Relaxed structures: Fm-3m Ag(110) on I23 Bi12GeO20(110)

6 cells of Ag(110) on 1 of Bi12GeO20(110), with [1-10] along [1-1-1]; the film is strained by +1.1% and +1.1% in the plane and −0.7% along its normal. The learned potential PET-MAD placed the film on the substrate, for up to three pairs of terminations. DFT then relaxed up to 6 Å on each side of the interface, with the rest of the substrate held and the rest of the film rigid, and the same atoms of each slab alone.

The interface (Ag48Bi36Ge3O60), relaxed in r2SCAN+rVV10:
147
Lattice="8.7578 0 0 -2.9193 8.257 0 0 0 46.08" pbc="T T F"
Bi 3.986 3.894 6.835
O 4.579 6.088 7.138
O 2.211 4.739 7.44
O -1.004 3.807 7.532
O 2.108 8.01 7.672
Bi 2.961 0.207 8.03
Bi 6.62 5.677 7.975
O 3.488 2.208 8.186
O 5.245 4.147 8.619
Bi 2.96 6.446 8.662
O 0.713 0.889 8.794
Bi 0.623 3.514 8.777
Bi 6.081 2.1 9.137
O 0.503 5.673 9.304
O 3.364 0.032 10.132
O 6.378 6.574 10.061
Ge 0.044 0.052 10.161
O 7.042 0.07 10.196
O 7.624 3.202 10.229
O 5.091 2.379 11.006
Bi 0.081 6.318 11.227
Bi 2.974 1.863 11.312
Bi 4.885 4.929 11.548
O 0.633 0.744 11.671
O 2.174 6.314 11.833
O 0.747 4.045 12.059
Bi -0.931 2.827 12.357
Bi 3.039 8.068 12.572
O 6.607 4.652 12.715
O 3.513 0.578 12.888
O 3.687 3.736 12.941
O 4.696 6.641 12.979
Bi -2.164 7.536 13.716
Bi 1.988 4.601 13.793
O 1.776 2.512 14.531
O 8.131 0.593 14.569
O 2.293 7.633 14.622
O -0.735 3.651 14.795
Bi 3.675 1.426 14.938
Bi 5.895 4.193 15.153
O 6.432 6.185 15.476
O 2.293 0.031 15.649
O 3.51 4.964 15.883
Bi 0.119 2.151 15.971
Bi 3.675 7.552 16.186
Bi 0.119 6.295 16.297
O 6.432 1.494 16.476
O 3.51 2.458 17.33
O 1.147 4.128 17.33
Ge 2.919 4.128 17.33
O 6.348 4.128 17.33
O 1.776 7.361 17.33
O -0.735 6.563 18.184
Bi 5.895 2.211 18.363
Bi 5.895 5.982 18.475
Bi 1.988 0.829 18.69
O 3.51 4.964 18.777
O -0.735 2.172 19.011
O 3.687 8.126 19.185
Bi 1.988 6.955 19.508
Bi 0.119 3.94 19.723
O 3.687 0.524 19.865
O 6.432 4.706 20.039
O 1.776 2.512 20.13
O -2.151 7.864 20.092
Bi 7.827 0.472 20.944
Bi 3.675 3.408 20.867
O 2.293 4.722 21.72
O 4.696 6.641 21.681
O -0.627 3.505 21.773
O 2.184 7.78 21.946
Bi 6.594 5.554 22.089
Bi 2.976 0.064 22.304
O 3.532 2.057 22.611
O 5.21 4.169 22.834
O 0.541 0.807 22.964
Bi 3.031 6.253 23.113
Bi 0.762 3.466 23.343
Bi 5.909 2.194 23.453
O 0.57 5.657 23.602
Ge 0.086 0.033 24.476
O 3.371 0.041 24.46
O 7.603 3.25 24.478
O -2.219 6.637 24.503
O 4.141 8.241 24.584
O 5.197 2.231 25.414
Bi 0.003 6.444 25.486
O 0.707 0.992 25.801
Bi 3.079 1.73 25.887
O 2.299 6.353 25.942
O 0.819 4.032 26.152
Bi 5.13 5.032 26.166
Bi -0.792 2.736 26.557
Bi 3.153 8.139 26.662
O 3.762 0.239 27.182
O 3.681 3.846 27.345
O 6.757 4.442 27.315
O 4.782 6.735 27.408
Bi 1.901 4.895 27.836
Ag -2.309 7.113 29.208
Ag 0.632 7.394 29.243
Ag 6.53 3.143 29.373
Ag 0.641 2.907 29.462
Ag 3.649 2.904 29.456
Ag 3.576 7.066 29.482
Ag 2.078 0.907 30.748
Ag 7.944 0.919 30.696
Ag 5.132 0.962 30.719
Ag -0.741 5.189 30.665
Ag 5.057 5.061 30.783
Ag 2.137 5.058 30.868
Ag -2.262 7.136 32.119
Ag 0.701 7.167 32.136
Ag 0.662 3.013 32.231
Ag 3.603 2.964 32.206
Ag 6.537 3.025 32.165
Ag 3.605 7.128 32.233
Ag 2.134 0.911 33.613
Ag 5.069 0.944 33.619
Ag 7.988 0.936 33.605
Ag -0.787 5.106 33.587
Ag 5.073 5.064 33.63
Ag 2.138 5.07 33.66
Ag 0.685 3.005 35.062
Ag 3.604 3.005 35.062
Ag 6.523 3.005 35.062
Ag -2.235 7.133 35.062
Ag 0.685 7.133 35.062
Ag 3.604 7.133 35.062
Ag 2.149 0.941 36.469
Ag 5.068 0.941 36.469
Ag 7.987 0.941 36.469
Ag -0.771 5.069 36.469
Ag 2.149 5.069 36.469
Ag 5.068 5.069 36.469
Ag 0.687 3.005 37.966
Ag 3.606 3.005 37.966
Ag 6.525 3.005 37.966
Ag -2.233 7.133 37.966
Ag 0.687 7.133 37.966
Ag 3.606 7.133 37.966
Ag 2.143 0.94 39.259
Ag 5.063 0.94 39.259
Ag 7.982 0.94 39.259
Ag -0.776 5.069 39.259
Ag 2.143 5.069 39.259
Ag 5.063 5.069 39.259

The strained slab of Fm-3m Ag(110) alone (Ag48), relaxed in r2SCAN+rVV10:
48
Lattice="8.7578 0 0 -2.9193 8.257 0 0 0 23.04" pbc="T T F"
Ag 0.686 2.998 6.581
Ag 3.607 3 6.581
Ag 6.527 3.002 6.581
Ag -2.231 7.13 6.581
Ag 0.688 7.131 6.58
Ag 3.606 7.129 6.58
Ag 2.148 0.937 7.87
Ag 5.068 0.938 7.869
Ag 7.985 0.936 7.869
Ag -0.77 5.066 7.868
Ag 2.148 5.064 7.866
Ag 5.067 5.066 7.868
Ag 0.689 3.001 9.369
Ag 3.608 3.002 9.37
Ag 6.528 3.002 9.369
Ag -2.23 7.129 9.369
Ag 0.689 7.128 9.368
Ag 3.608 7.128 9.369
Ag 2.148 0.936 10.773
Ag 5.067 0.936 10.772
Ag 7.987 0.936 10.772
Ag -0.771 5.064 10.773
Ag 2.148 5.065 10.772
Ag 5.067 5.065 10.773
Ag 0.687 3 12.241
Ag 3.607 3 12.241
Ag 6.526 3 12.241
Ag -2.232 7.128 12.241
Ag 0.687 7.128 12.241
Ag 3.607 7.128 12.241
Ag 2.151 0.936 13.647
Ag 5.071 0.936 13.647
Ag 7.99 0.936 13.647
Ag -0.768 5.064 13.647
Ag 2.151 5.064 13.647
Ag 5.071 5.064 13.647
Ag 0.69 3 15.144
Ag 3.609 3 15.144
Ag 6.528 3 15.144
Ag -2.23 7.128 15.144
Ag 0.69 7.128 15.144
Ag 3.609 7.128 15.144
Ag 2.146 0.935 16.437
Ag 5.066 0.935 16.437
Ag 7.985 0.935 16.437
Ag -0.773 5.064 16.437
Ag 2.146 5.064 16.437
Ag 5.066 5.064 16.437
